Relaxed point defects in Na2Al2Si2Te2Se5S (P-1)

Each is one defect in a periodic cell, named by the atoms that it adds and removes. Nearby atoms may have rearranged, and its site needn't be the most stable one. Unless it was free, the lattice is the bulk crystal's, which may come from another functional.

One S vacancy (Al8Na8S3Se20Si8Te8, charge +2), loosely relaxed in r2SCAN+rVV10:
55
Lattice="7.4513 7.265 -0.1171 -7.7501 7.5622 0.0818 -2.1151 1.8506 13.9141" pbc="T T T"
Se -1.983 2.859 0.543
Se 5.635 6.408 0.505
Se -2.128 6.463 0.647
Se -2.216 10.216 0.657
Al 4.197 8.225 1.107
Na 0.784 6.504 1.479
Na -6.101 6.759 1.694
Si -2.283 12.102 1.913
Si -2.134 4.608 1.989
Al -2.193 8.334 2.182
Se -0.303 12.053 3.11
Se 3.133 8.275 3.218
Se -0.275 4.475 3.311
Te -4.188 4.399 3.461
Se -4.218 8.358 3.53
S -0.37 8.366 3.455
Te -4.215 11.841 3.488
Si 3.573 6.489 4.565
Al -0.342 6.488 4.661
Si -3.969 6.505 4.845
Al -0.439 13.5 4.906
Na -1.944 2.704 5.071
Na -2.064 9.502 5.402
Se 5.486 7.018 5.795
Te 1.746 6.268 6.24
Se -2.165 6.497 6.234
Te -5.853 6.553 6.524
Te 3.532 10.24 7.547
Se -0.071 2.656 7.574
Te -3.927 10.547 7.724
Se -0.261 10.087 7.806
Na -0.526 6.83 8.838
Na -0.881 13.908 8.794
Si 1.606 10.116 9.112
Si -6.031 10.287 9.058
Al -1.812 2.714 9.215
Al -1.995 10.125 9.459
Te 1.934 4.854 10.333
Se -5.855 8.394 10.313
Se 1.81 8.289 10.449
Te 1.846 12.241 10.472
S -2.218 15.715 10.473
Se -1.925 4.708 10.578
S -2.064 8.337 10.785
Se -2.081 12.034 10.929
Al -7.774 8.526 11.765
Si -0.063 4.656 11.88
Al -0.119 8.327 11.866
Na 4.005 9.914 11.978
Si -0.117 12.101 12.039
Na -4.189 10.08 12.143
Se 0.041 6.431 13.319
Se -7.641 10.374 13.304
Se -0.09 13.99 13.269
Se 0.007 10.208 13.491

One S vacancy (Al8Na8S3Se20Si8Te8, charge +1, atomic moments summing to 0.5 μB), loosely relaxed in r2SCAN+rVV10:
55
Lattice="7.4513 7.265 -0.1171 -7.7501 7.5622 0.0818 -2.1151 1.8506 13.9141" pbc="T T T"
Se 5.668 6.366 0.525
Se -1.823 2.786 0.563
Se -1.978 6.465 0.6
Se -2.14 10.201 0.664
Al 4.277 8.221 1.114
Na 0.901 6.615 1.613
Na -6.251 6.736 1.706
Si -2.084 4.606 1.94
Si -2.267 12.058 1.964
Al -2.193 8.3 2.17
Se 3.115 8.214 3.15
Se -0.329 12.044 3.23
Te -4.191 4.368 3.268
Se -0.257 4.471 3.312
Se -4.237 8.273 3.454
S -0.423 8.378 3.516
Te -4.245 11.806 3.463
Si 3.527 6.46 4.6
Al -0.372 6.471 4.679
Si -3.997 6.415 4.837
Na -2.01 2.695 5.013
Al -0.482 13.477 5.039
Na -2.235 9.399 5.41
Se -2.305 14.545 5.962
Se -2.148 6.373 6.232
Te 1.658 6.332 6.261
Te -5.925 6.584 6.556
Te 3.548 10.253 7.545
Se -0.063 2.69 7.601
Te -3.934 10.643 7.724
Se -0.266 10.063 7.778
Na -0.88 13.97 8.722
Na -0.54 6.832 8.786
Si 1.601 10.123 9.08
Si -6.024 10.323 9.073
Al -1.806 2.734 9.23
Al -1.991 10.147 9.435
Se -5.83 8.435 10.332
Te 1.922 4.878 10.36
Se 1.796 8.303 10.432
Te 1.834 12.255 10.418
S -2.194 15.732 10.488
Se -1.927 4.718 10.606
S -2.066 8.357 10.757
Se -2.058 12.071 10.884
Al -7.749 8.551 11.78
Si -0.066 4.674 11.912
Al -0.131 8.348 11.857
Na 3.937 9.902 11.958
Si -0.099 12.121 12.008
Na -4.167 10.143 12.146
Se 0.031 6.466 13.33
Se -7.623 10.39 13.334
Se -0.032 14.001 13.257
Se 0.082 10.24 13.457

One Se vacancy (Al8Na8S4Se19Si8Te8, charge +2), loosely relaxed in r2SCAN+rVV10:
55
Lattice="7.4513 7.265 -0.1171 -7.7501 7.5622 0.0818 -2.1151 1.8506 13.9141" pbc="T T T"
Se -1.861 6.407 0.487
Se 5.578 6.359 0.491
Se -1.911 2.816 0.58
Se -2.107 10.224 0.551
Si -3.168 4.633 1.048
Na 1.146 6.368 1.615
Na -6.72 7.033 1.659
Si -2.187 12.054 1.9
Al 5.347 8.206 2.039
Al -2.202 8.292 1.995
Te 3.409 4.275 3.168
Se -4.25 8.348 3.222
S -0.289 8.372 3.199
Se 3.316 8.204 3.344
Se -0.379 12.036 3.286
S -0.289 1.109 3.463
Te -3.92 4.409 3.458
Si 3.557 6.332 4.621
Al -0.564 14.031 4.615
Si -4.029 6.654 4.695
Al -0.396 7.095 4.939
Na -2.078 10.226 5.069
Na -2.046 2.151 5.36
Te 1.511 5.868 6.047
Se -2.424 13.949 6.147
Se -2.328 6.982 6.23
Te -5.919 6.52 6.301
Te 3.636 10.32 7.641
Se -0.266 10.025 7.661
Te -4.011 10.443 7.722
Se -0.13 2.448 7.79
Na -0.635 6.615 8.851
Na -0.715 14.18 8.863
Si 1.569 10.073 9.004
Si -6.021 10.202 9.174
Al -1.972 10.141 9.354
Al -1.838 2.636 9.468
Se 1.749 8.219 10.294
Te 1.81 12.219 10.34
Te 1.911 4.802 10.376
Se -5.787 8.363 10.504
S -2.086 8.33 10.643
Se -1.962 4.643 10.783
Se -2.015 12.124 10.804
S -2.169 15.696 10.824
Al -0.162 8.345 11.767
Si -0.042 4.629 11.986
Al -7.653 8.601 11.979
Na 3.49 9.961 12.038
Si -0.085 11.92 11.979
Na -3.969 10.138 12.106
Se 0.105 6.49 13.276
Se 0.08 10.146 13.365
Se 0.04 13.827 13.448
Se -7.484 10.423 13.499

One Se vacancy (Al8Na8S4Se19Si8Te8, charge -2), loosely relaxed in r2SCAN+rVV10:
55
Lattice="7.4513 7.265 -0.1171 -7.7501 7.5622 0.0818 -2.1151 1.8506 13.9141" pbc="T T T"
Se 5.224 8.978 0.429
Se -2.123 6.726 0.49
Se -2.255 10.437 0.859
Si -2.054 4.434 1.491
Na 1.271 6.653 1.685
Al 5.538 7.286 1.94
Na -5.882 6.523 1.994
Al -2.056 8.375 2.119
Si -2.185 12.245 2.296
Se -0.158 4.509 3.056
Se 3.572 7.913 3.308
S -7.782 8.151 3.319
Te -4.022 4.309 3.421
S -0.221 8.317 3.416
Se -4.016 8.288 3.579
Se -0.361 11.792 3.654
Te -4.175 11.702 3.832
Al -0.296 6.367 4.525
Na -1.637 2.416 4.597
Si -3.894 6.373 4.833
Al -0.393 13.872 4.787
Si 3.648 6.349 4.919
Na -1.883 9.694 5.196
Se -2.044 6.386 6.178
Se -2.241 14.306 6.312
Te 1.619 6.38 6.367
Te -5.778 6.567 6.516
Te 3.425 10.255 7.499
Se -0.12 2.673 7.627
Te -4.144 10.56 7.607
Se -0.312 10.167 7.7
Na -0.551 6.972 8.69
Na -0.593 14.246 8.721
Si 1.503 10.227 9.08
Si -6.102 10.366 9.138
Al -1.933 2.798 9.172
Al -2.139 10.252 9.241
Te 1.81 4.93 10.426
S -2.296 15.814 10.44
Se -2.042 4.821 10.476
S -2.269 8.425 10.494
Se 1.574 8.42 10.465
Se -5.924 8.576 10.524
Se -2.211 12.295 10.492
Te 1.679 12.338 10.476
Al -0.454 8.534 11.774
Al -7.924 8.693 11.847
Si -0.252 4.758 11.887
Na 3.867 9.901 11.943
Si -0.42 12.186 11.892
Na -3.764 10.44 12.33
Se -0.233 6.616 13.221
Se -0.391 14.047 13.208
Se -0.611 10.404 13.281
Se -7.991 10.534 13.376

One Se vacancy (Al8Na8S4Se19Si8Te8, charge -1, atomic moments summing to 0.4 μB), loosely relaxed in r2SCAN+rVV10:
55
Lattice="7.4513 7.265 -0.1171 -7.7501 7.5622 0.0818 -2.1151 1.8506 13.9141" pbc="T T T"
Se -2.046 6.376 0.563
Se -2.149 2.502 0.722
Se -2.276 10.234 0.736
Na 1.306 6.484 1.7
Al 5.551 7.488 1.74
Si -2.015 4.468 1.905
Na -5.895 6.442 1.996
Al -2.034 8.248 2.076
Si -2.188 12.209 2.059
Se 3.565 7.936 3.134
S -7.793 8.227 3.178
Se -0.153 4.411 3.267
S -0.193 8.256 3.356
Se -0.333 11.814 3.437
Te -4.03 4.271 3.509
Se -4.007 8.242 3.487
Te -4.166 11.663 3.678
Al -0.294 6.41 4.603
Al -0.414 13.88 4.596
Si 3.678 6.325 4.733
Na -1.668 2.274 4.786
Si -3.894 6.422 4.848
Na -1.831 9.789 5.084
Se -2.231 14.265 6.148
Se -2.069 6.431 6.21
Te 1.713 6.387 6.27
Te -5.856 6.534 6.387
Te 3.434 10.298 7.524
Te -4.153 10.46 7.633
Se -0.165 2.609 7.683
Se -0.324 10.122 7.702
Na -0.516 6.972 8.736
Na -0.708 14.285 8.753
Si 1.494 10.23 9.078
Al -1.971 2.807 9.24
Si -6.121 10.349 9.161
Al -2.138 10.234 9.258
Te 1.794 4.924 10.427
Se -2.047 4.859 10.502
S 5.351 8.284 10.451
S -2.254 8.423 10.546
Se 1.615 8.448 10.489
Se -2.23 12.272 10.53
Te 1.645 12.351 10.453
Se -5.973 8.592 10.6
Al -0.41 8.541 11.789
Si -0.253 4.757 11.908
Al -7.999 8.703 11.891
Si -0.423 12.185 11.91
Na 3.891 10.161 12.173
Na -3.745 10.311 12.324
Se -0.171 6.62 13.232
Se -0.428 14.043 13.229
Se -0.491 10.395 13.325
Se -8.085 10.55 13.43

One Te vacancy (Al8Na8S4Se20Si8Te7, charge +2), loosely relaxed in r2SCAN+rVV10:
55
Lattice="7.4513 7.265 -0.1171 -7.7501 7.5622 0.0818 -2.1151 1.8506 13.9141" pbc="T T T"
Se -2.156 6.534 0.581
Se -2.515 10.238 0.637
Se -2.188 2.768 0.74
Se 5.098 6.368 0.653
Na 0.941 6.765 1.394
Si -1.96 12.075 1.709
Na -6.037 6.927 1.911
Si -2.063 4.691 1.958
Al 5.402 8.243 2.241
Al -2.165 8.346 2.176
Se -0.109 4.683 3.165
S -0.264 8.49 3.339
Te -4.167 4.576 3.381
S -0.149 1.002 3.492
Se 3.411 8.2 3.61
Se -4.128 8.575 3.559
Se -0.772 11.964 3.551
Al -0.297 6.638 4.579
Si -3.996 6.65 4.802
Al -0.643 14.089 4.799
Na -1.412 3.107 5.15
Na -1.984 9.636 5.302
Si 3.559 7.558 5.764
Se -2.14 6.565 6.128
Te 1.606 6.143 6.323
Te -5.942 6.293 6.323
Se -2.337 14.008 6.493
Te 3.54 9.866 7.276
Se -0.005 2.347 7.608
Se -0.239 10.111 7.587
Te -4.051 10.425 7.597
Na -0.499 6.718 8.663
Na -0.474 14.065 8.782
Si 1.547 10 8.965
Al -1.809 2.49 9.149
Si -5.993 10.155 9.119
Al -2.02 10.093 9.196
Se 1.726 8.141 10.228
Se -1.999 4.582 10.316
Te 1.831 12.14 10.303
S -2.126 8.25 10.432
Se -5.852 8.372 10.527
Te -5.86 12.255 10.511
S -2.291 15.572 10.453
Se -2.093 12.06 10.565
Al -0.252 8.288 11.633
Si -0.239 4.556 11.786
Al -7.891 8.446 11.825
Si -0.222 11.981 11.83
Na 3.945 9.907 12.061
Na -3.769 10.016 12.056
Se -0.229 6.394 13.123
Se -0.017 10.137 13.164
Se -0.163 13.814 13.183
Se -8.093 10.339 13.31

One Te vacancy (Al8Na8S4Se20Si8Te7, charge -2), relaxed in r2SCAN+rVV10:
55
Lattice="7.4513 7.265 -0.1171 -7.7501 7.5622 0.0818 -2.1151 1.8506 13.9141" pbc="T T T"
Se 5.859 6.143 0.313
Se -1.839 6.296 0.617
Se -1.882 10.093 0.56
Se -2.064 2.671 0.74
Na 1.26 6.477 1.716
Na 0.783 13.52 1.69
Al 5.532 7.855 1.937
Si -2.749 11.953 1.906
Al -1.97 8.261 2.042
Si -1.94 4.521 2.052
Se 3.527 7.657 3.22
Se -4.052 8.395 3.298
S -0.116 0.843 3.357
Te -4.106 4.46 3.41
S -0.183 8.302 3.38
Se -0.162 4.438 3.484
Se -0.847 11.898 3.502
Al -0.273 6.528 4.727
Si -3.965 6.629 4.742
Al -0.654 13.936 4.713
Si 3.707 5.779 4.817
Na -2.144 2.143 5.003
Na -1.984 9.73 5.087
Se -2.192 6.712 6.173
Te -5.904 6.532 6.297
Te 1.677 6.56 6.39
Se -2.325 14.344 6.35
Te 3.525 10.424 7.519
Te -4.081 10.55 7.6
Se -0.115 2.694 7.654
Se -0.29 10.19 7.657
Na -0.456 6.811 8.691
Na -0.664 14.219 8.71
Si 1.54 10.223 9.007
Si -6.066 10.386 9.107
Al -1.894 2.79 9.246
Al -2.069 10.241 9.252
Te 1.872 4.923 10.42
Se 1.703 8.407 10.361
Te 1.71 12.333 10.386
S -2.137 8.414 10.526
Se -5.909 8.577 10.487
S -2.293 15.817 10.521
Se -1.994 4.79 10.585
Se -2.168 12.217 10.618
Al -0.269 8.5 11.748
Si -0.155 4.721 11.925
Al -7.89 8.667 11.873
Si -0.304 12.139 11.913
Na 3.79 10.015 12.134
Na -3.918 10.188 12.203
Se -0.057 6.595 13.223
Se -0.127 14.013 13.198
Se -0.203 10.332 13.298
Se -7.873 10.503 13.426

One Te vacancy (Al8Na8S4Se20Si8Te7, charge +1, atomic moments summing to 0.5 μB), loosely relaxed in r2SCAN+rVV10:
55
Lattice="7.4513 7.265 -0.1171 -7.7501 7.5622 0.0818 -2.1151 1.8506 13.9141" pbc="T T T"
Se 5.531 6.3 0.408
Se -2.04 6.448 0.606
Se -2.43 10.161 0.625
Se -2.063 2.737 0.697
Na 1.07 6.687 1.491
Si -1.65 12.012 1.522
Na -6.161 6.971 1.903
Si -1.945 4.609 1.979
Al 5.458 8.123 2.112
Al -2.065 8.272 2.172
Se -0.017 4.627 3.211
Se 3.411 7.579 3.182
Se -0.408 11.967 3.337
Te -4.038 4.404 3.402
S -0.205 8.465 3.373
S -0.211 1.033 3.537
Se -4.052 8.415 3.518
Al -0.213 6.603 4.612
Al -0.544 14.026 4.742
Si -3.932 6.519 4.809
Na -1.932 9.789 5.238
Na -1.544 3.258 5.263
Si 3.721 7.384 5.468
Se -2.083 6.508 6.142
Se -2.311 13.497 6.227
Te 1.68 6.199 6.325
Te -5.886 6.343 6.346
Te 3.456 10.095 7.426
Se -0.152 2.281 7.639
Te -4.139 10.247 7.612
Se -0.307 10.081 7.69
Na -0.464 6.906 8.68
Na -0.773 14.122 8.734
Si 1.526 10.119 9.047
Si -6.118 10.166 9.121
Al -1.951 2.602 9.198
Al -2.112 10.116 9.268
Te 1.81 4.779 10.33
Se -2.027 4.702 10.377
Se 1.69 8.3 10.393
Te 1.676 12.269 10.377
S -2.176 8.296 10.545
S -2.409 15.68 10.527
Se -5.962 8.435 10.585
Se -2.228 12.105 10.621
Al -0.305 8.396 11.746
Si -0.251 4.646 11.806
Al -8.002 8.533 11.871
Si -0.354 12.075 11.906
Na 3.843 10.08 12.009
Na -3.888 10.057 12.104
Se -0.169 6.457 13.181
Se -0.176 10.259 13.278
Se -8.065 10.438 13.346
Se -0.364 13.915 13.267

One Te vacancy (Al8Na8S4Se20Si8Te7, charge -1, atomic moments summing to 0.6 μB), loosely relaxed in r2SCAN+rVV10:
55
Lattice="7.4513 7.265 -0.1171 -7.7501 7.5622 0.0818 -2.1151 1.8506 13.9141" pbc="T T T"
Se 5.74 6.168 0.476
Se -2.076 2.739 0.644
Se -1.983 6.423 0.617
Se -2.26 10.211 0.748
Na 1.115 6.615 1.571
Na -6.601 6.459 1.721
Al 5.54 8.028 1.946
Si -1.985 4.577 1.977
Al -2.07 8.309 2.149
Si -2.49 12.087 2.223
Se 3.489 7.924 3.185
Se -0.144 4.459 3.303
S -0.078 0.909 3.353
Te -4.086 4.488 3.43
S -0.206 8.322 3.387
Se -4.051 8.468 3.512
Se -0.512 11.879 3.49
Si 3.78 5.971 4.466
Al -0.261 6.466 4.631
Al -0.492 13.959 4.678
Si -3.942 6.612 4.829
Na -1.975 2.242 5.051
Na -1.841 9.713 5.199
Te 1.769 6.165 6.175
Se -2.104 6.574 6.173
Se -2.319 14.208 6.158
Te -5.87 6.51 6.392
Te 3.51 10.297 7.508
Te -4.08 10.439 7.629
Se -0.151 2.597 7.66
Se -0.299 10.086 7.703
Na -0.474 6.864 8.677
Na -0.749 14.208 8.696
Si 1.545 10.17 9.026
Si -6.089 10.314 9.105
Al -1.917 2.76 9.272
Al -2.086 10.171 9.301
Te 1.684 12.311 10.347
Te 1.83 4.899 10.356
Se 1.69 8.358 10.385
Se -5.905 8.528 10.499
S -2.319 15.78 10.542
Se -2.032 4.776 10.585
S -2.16 8.359 10.587
Se -2.192 12.182 10.619
Al -0.281 8.462 11.779
Si -0.181 4.696 11.91
Al -7.895 8.632 11.864
Si -0.314 12.13 11.896
Na 3.709 9.971 12.105
Na -3.982 10.274 12.242
Se -0.04 6.55 13.241
Se -0.152 13.988 13.203
Se -0.16 10.333 13.292
Se -7.846 10.472 13.412

One Na vacancy (Al8Na7S4Se20Si8Te8, charge -1), loosely relaxed in r2SCAN+rVV10:
55
Lattice="7.4513 7.265 -0.1171 -7.7501 7.5622 0.0818 -2.1151 1.8506 13.9141" pbc="T T T"
Se 5.225 6.286 0.47
Se -2.265 2.773 0.625
Se -2.4 6.494 0.648
Se -2.401 10.158 0.68
Na 1.753 6.588 1.787
Si -2.097 4.633 1.948
Na -5.766 6.796 1.889
Al 5.501 8.14 1.994
Si -2.216 12.044 1.958
Al -2.074 8.329 2.24
Se -0.158 4.566 3.128
Se -0.299 12.017 3.144
S -0.034 0.952 3.254
S -0.131 8.323 3.293
Te -4.076 4.412 3.512
Se 3.589 8.266 3.47
Te -4.175 11.847 3.551
Se -3.982 8.421 3.712
Al -0.419 13.962 4.53
Al -0.268 6.523 4.568
Si 3.735 6.41 4.783
Si -3.864 6.51 4.912
Na -1.552 2.642 5.066
Se -2.01 6.281 6.197
Se -2.168 14.128 6.176
Te 1.728 6.216 6.255
Te -5.892 6.362 6.357
Te 3.428 10.155 7.512
Se -0.273 9.991 7.629
Te -4.149 10.301 7.566
Se -0.106 2.486 7.712
Na -0.439 6.965 8.652
Na -0.563 14.188 8.749
Si 1.478 10.118 9.066
Al -1.961 2.677 9.206
Al -2.1 10.115 9.159
Si -6.044 10.251 9.174
Se -2.054 4.742 10.425
Se -2.219 12.149 10.444
Te 1.794 4.828 10.451
S -2.218 8.307 10.461
Se 1.64 8.356 10.51
Te 1.647 12.237 10.462
S -2.375 15.699 10.466
Se -5.953 8.503 10.644
Al -0.414 8.422 11.758
Si -0.298 4.691 11.866
Al -8.019 8.564 11.876
Si -0.45 12.093 11.872
Na 3.982 9.993 12.146
Na -3.626 10.114 12.286
Se -0.35 6.512 13.225
Se -0.51 13.917 13.229
Se -0.583 10.289 13.279
Se -8.19 10.456 13.366

One Al vacancy (Al7Na8S4Se20Si8Te8, charge -3), relaxed in r2SCAN+rVV10:
55
Lattice="7.4513 7.265 -0.1171 -7.7501 7.5622 0.0818 -2.1151 1.8506 13.9141" pbc="T T T"
Se 5.056 6.363 0.593
Se -2.714 6.506 0.57
Se -2.702 10.222 0.621
Se -2.59 2.692 0.658
Si -2.089 4.645 1.834
Na 1.826 6.671 2.01
Na -5.618 6.851 2.041
Si -2.331 12.038 1.959
Al 5.428 8.21 2.14
Al -2.012 8.338 2.076
Se -0.045 4.597 2.565
S 0.028 8.53 2.641
Se -0.333 12.014 3.018
S -0.031 0.961 3.262
Te -3.949 4.446 3.581
Te -4.25 11.851 3.599
Se 3.619 8.256 3.733
Se -3.733 8.43 3.82
Al -0.444 13.933 4.466
Si 3.725 6.345 4.968
Si -3.718 6.504 5.037
Na -0.357 8.228 5.198
Na -0.521 4.25 5.282
Se -2.075 13.784 6.207
Te -5.917 6.366 6.27
Te 1.764 6.2 6.412
Se -2.097 6.317 6.524
Te 3.351 10.118 7.444
Te -4.253 10.201 7.537
Se -0.337 10.085 7.639
Se -0.194 2.429 7.668
Na -0.375 6.879 8.701
Na -0.599 14.24 8.663
Si 1.457 10.127 9.047
Al -2.209 10.093 9.134
Si -6.146 10.248 9.145
Al -2.058 2.665 9.161
Se -2.146 4.71 10.409
Te 1.712 4.821 10.432
S 5.291 8.142 10.363
S -2.287 8.291 10.43
Se -2.317 12.139 10.387
Te 1.574 12.262 10.419
Se 1.582 8.371 10.5
Se -6.041 8.519 10.632
Al -0.488 8.423 11.73
Si -0.381 4.664 11.843
Si -0.54 12.073 11.809
Al -8.11 8.559 11.866
Na 3.875 10.027 12.266
Na -3.65 10.107 12.389
Se -0.437 6.497 13.171
Se -0.678 10.291 13.228
Se -0.623 13.886 13.181
Se -8.305 10.442 13.363

One interstitial S atom (Al8Na8S5Se20Si8Te8, charge -2), loosely relaxed in r2SCAN+rVV10:
57
Lattice="7.4513 7.265 -0.1171 -7.7501 7.5622 0.0818 -2.1151 1.8506 13.9141" pbc="T T T"
Se 5.455 6.219 0.496
Se -2.22 6.388 0.523
Se -2.374 10.189 0.597
Se -2.073 2.699 0.655
Na 1.497 6.473 1.671
Si -2.083 4.585 1.927
Na -6.267 6.747 2
Al -2.157 8.272 2.038
Si -2.194 11.992 2.001
Al 5.519 8.051 2.068
Se 3.342 8.265 3.088
Se -0.197 4.533 3.204
S -0.255 8.305 3.192
Se -0.361 11.911 3.3
Se -4.104 8.456 3.436
Te -4.069 4.459 3.506
S -7.96 8.221 3.629
Te -4.139 11.97 3.634
Al -0.346 6.54 4.535
Si 3.591 6.692 4.705
Si -3.965 6.65 4.817
Na -1.571 2.664 5.032
Na -1.63 9.911 5.148
Al -0.788 13.593 5.101
Se -2.102 6.706 6.134
Se 5.188 7.427 6.102
Te 1.629 6.271 6.182
Te -5.852 6.336 6.38
S -1.319 12.015 6.841
Te 3.51 10.255 7.598
Te -4.184 10.491 7.582
Se 0.024 9.156 7.718
Se -0.117 2.574 7.758
Na -0.898 14.082 8.622
Na -0.592 6.578 8.842
Al -1.828 10.404 8.764
Si 1.602 9.882 9.147
Si -6.035 10.193 9.198
Al -1.922 2.695 9.297
S -2.095 8.527 10.304
Te 1.58 12.162 10.303
Te 1.781 4.806 10.459
Se -2.217 12.152 10.47
Se -2.088 4.711 10.604
Se -5.907 8.414 10.611
S -2.306 15.722 10.557
Se 1.833 8.324 10.786
Al -0.395 8.467 11.705
Si -0.431 12.076 11.848
Al -7.914 8.532 11.916
Si -0.257 4.678 11.953
Na -3.609 10.074 12.07
Na 3.958 9.954 12.186
Se -0.351 6.554 13.228
Se -0.511 10.292 13.284
Se -0.352 13.881 13.25
Se -8.016 10.424 13.43

One interstitial Se atom (Al8Na8S4Se21Si8Te8, charge -2), loosely relaxed in r2SCAN+rVV10:
57
Lattice="7.4513 7.265 -0.1171 -7.7501 7.5622 0.0818 -2.1151 1.8506 13.9141" pbc="T T T"
Se -2.353 6.161 0.425
Se -2.292 10.057 0.434
Se 5.515 6.204 0.467
Se -2.309 2.567 0.75
Na -6.579 6.863 1.713
Na 1.39 6.343 1.794
Si -2.159 11.853 1.839
Al -2.234 8.084 1.895
Si -2.145 4.498 1.999
Al 5.32 7.953 2.128
S -0.33 8.278 2.949
Se -0.278 11.914 3.138
Se -4.277 8.091 3.169
Te -4.162 11.541 3.317
Se -0.37 4.65 3.352
S -0.284 0.893 3.478
Te -4.159 4.216 3.527
Se 3.378 7.92 3.549
Al -0.543 13.82 4.612
Si -3.995 6.455 4.724
Si 3.606 5.983 4.76
Al -0.146 6.952 4.807
Na -1.805 2.636 5.113
Na -1.297 9.973 5.168
Te 1.629 5.135 5.968
Se -2.227 6.875 6.066
Se 0.917 8.556 6.139
Se -2.306 13.61 6.207
Te -5.93 6.536 6.314
Te 3.509 10.635 7.627
Te -4.093 10.078 7.685
Se -0.183 2.424 7.751
Se -0.359 11.115 7.984
Na -0.028 7.02 8.339
Na -0.71 14.103 8.842
Si 1.521 10.507 9.142
Si -6.088 10.298 9.172
Al -1.964 2.771 9.326
Al -2.121 10.342 9.374
Te 1.762 4.97 10.288
Se 1.747 8.569 10.34
S -1.963 8.353 10.368
Se -2.048 4.802 10.585
S -2.371 15.787 10.599
Se -5.938 8.577 10.652
Te 1.712 12.39 10.833
Se -2.422 12.193 10.895
Al -0.208 8.499 11.717
Si -0.198 4.754 11.884
Al -7.962 8.631 11.948
Si -0.483 12.142 12.076
Na 3.915 10.098 12.22
Na -3.413 9.807 12.365
Se -0.039 6.603 13.197
Se -0.439 10.246 13.373
Se -7.933 10.545 13.416
Se -0.457 14.017 13.372

One interstitial Se atom (Al8Na8S4Se21Si8Te8, charge -1, atomic moments summing to 0.6 μB), loosely relaxed in r2SCAN+rVV10:
57
Lattice="7.4513 7.265 -0.1171 -7.7501 7.5622 0.0818 -2.1151 1.8506 13.9141" pbc="T T T"
Se -2.316 10.095 0.442
Se -2.241 6.204 0.454
Se 5.471 6.238 0.487
Se -2.195 2.626 0.761
Na -6.594 6.87 1.656
Na 1.433 6.436 1.784
Si -2.159 11.886 1.847
Al -2.236 8.138 1.908
Si -2.083 4.542 2.019
Al 5.354 8.005 2.138
S -0.349 8.335 3.026
Se -4.299 8.113 3.15
Se -0.267 11.933 3.125
Te -4.164 11.564 3.324
Se -0.286 4.675 3.406
S -0.244 0.924 3.476
Te -4.111 4.239 3.512
Se 3.41 7.971 3.57
Al -0.511 13.843 4.594
Si 3.692 6.023 4.741
Si -4.045 6.478 4.706
Al -0.304 6.842 4.72
Na -1.766 2.639 5.147
Na -1.304 9.941 5.174
Te 1.765 5.344 6.134
Se -2.286 6.877 6.065
Se -2.25 13.622 6.203
Te -5.938 6.474 6.322
Se 0.885 8.164 6.326
Te -4.108 10.093 7.648
Te 3.491 10.541 7.596
Se -0.163 2.442 7.736
Se -0.315 10.939 7.899
Na -0.434 6.826 8.566
Na -0.686 14.084 8.834
Si 1.535 10.426 9.149
Si -6.081 10.294 9.173
Al -1.958 2.755 9.296
Al -2.116 10.324 9.33
Te 1.775 4.962 10.3
S -2.043 8.379 10.418
Se 1.706 8.505 10.362
Se -2.045 4.805 10.537
Se -5.931 8.568 10.639
S -2.367 15.788 10.577
Se -2.36 12.225 10.797
Te 1.723 12.372 10.76
Al -0.254 8.508 11.735
Si -0.208 4.762 11.868
Al -7.959 8.64 11.924
Si -0.455 12.157 12.035
Na 3.897 10.075 12.175
Na -3.488 9.923 12.32
Se -0.098 6.601 13.197
Se -0.4 14.024 13.337
Se -0.443 10.285 13.358
Se -7.957 10.552 13.39

One interstitial Te atom (Al8Na8S4Se20Si8Te9, charge -2), loosely relaxed in r2SCAN+rVV10:
57
Lattice="7.4513 7.265 -0.1171 -7.7501 7.5622 0.0818 -2.1151 1.8506 13.9141" pbc="T T T"
Se -1.642 6.235 0.486
Te 0.35 2.658 0.639
Se 5.796 6.168 0.553
Se -1.958 10.094 0.653
Se 4.369 9.86 0.872
Si -1.57 4.246 1.685
Na 1.347 6.218 1.658
Na -6.386 7.087 1.709
Al -1.957 8.079 2.041
Si -2.063 11.91 2.026
Al 5.394 7.998 2.065
Se -4.007 8.246 3.292
S -0.164 8.242 3.351
Te -4.211 11.696 3.381
Se -0.262 11.882 3.408
Te -3.95 4.495 3.482
Se 3.414 7.982 3.464
S -0.314 0.901 3.58
Se -0.221 4.41 3.592
Al -0.393 6.504 4.712
Al -0.512 13.859 4.74
Si 3.604 6.184 4.798
Si -3.96 6.527 4.832
Na -1.915 9.804 5.017
Na -2.062 2.485 5.15
Te 1.64 6.142 6.333
Se -2.172 6.913 6.259
Se -2.343 13.705 6.271
Te -5.899 6.76 6.427
Te -4.138 10.392 7.52
Se -0.306 10.308 7.575
Te 3.57 10.569 7.556
Se -0.251 2.709 7.693
Na -0.897 14.365 8.723
Na -0.544 6.593 8.803
Si 1.515 10.286 8.927
Si -6.11 10.386 9.078
Al -2.11 10.234 9.159
Al -1.931 2.886 9.396
Se -5.973 8.395 10.208
Se 1.695 8.447 10.214
Te 1.716 4.858 10.402
S -2.137 8.392 10.423
Te 1.658 12.317 10.415
Se -2.245 12.219 10.522
S 5.411 8.359 10.601
Se -2.009 4.836 10.768
Al -0.255 8.53 11.613
Al -7.789 8.573 11.789
Si -0.408 12.138 11.859
Na -4.157 10.105 12.01
Na 3.552 10.362 12.316
Si -0.333 4.734 12.382
Se 0.472 6.815 13.093
Se -0.409 10.305 13.205
Se -0.277 13.969 13.191
Se -7.094 10.277 13.284
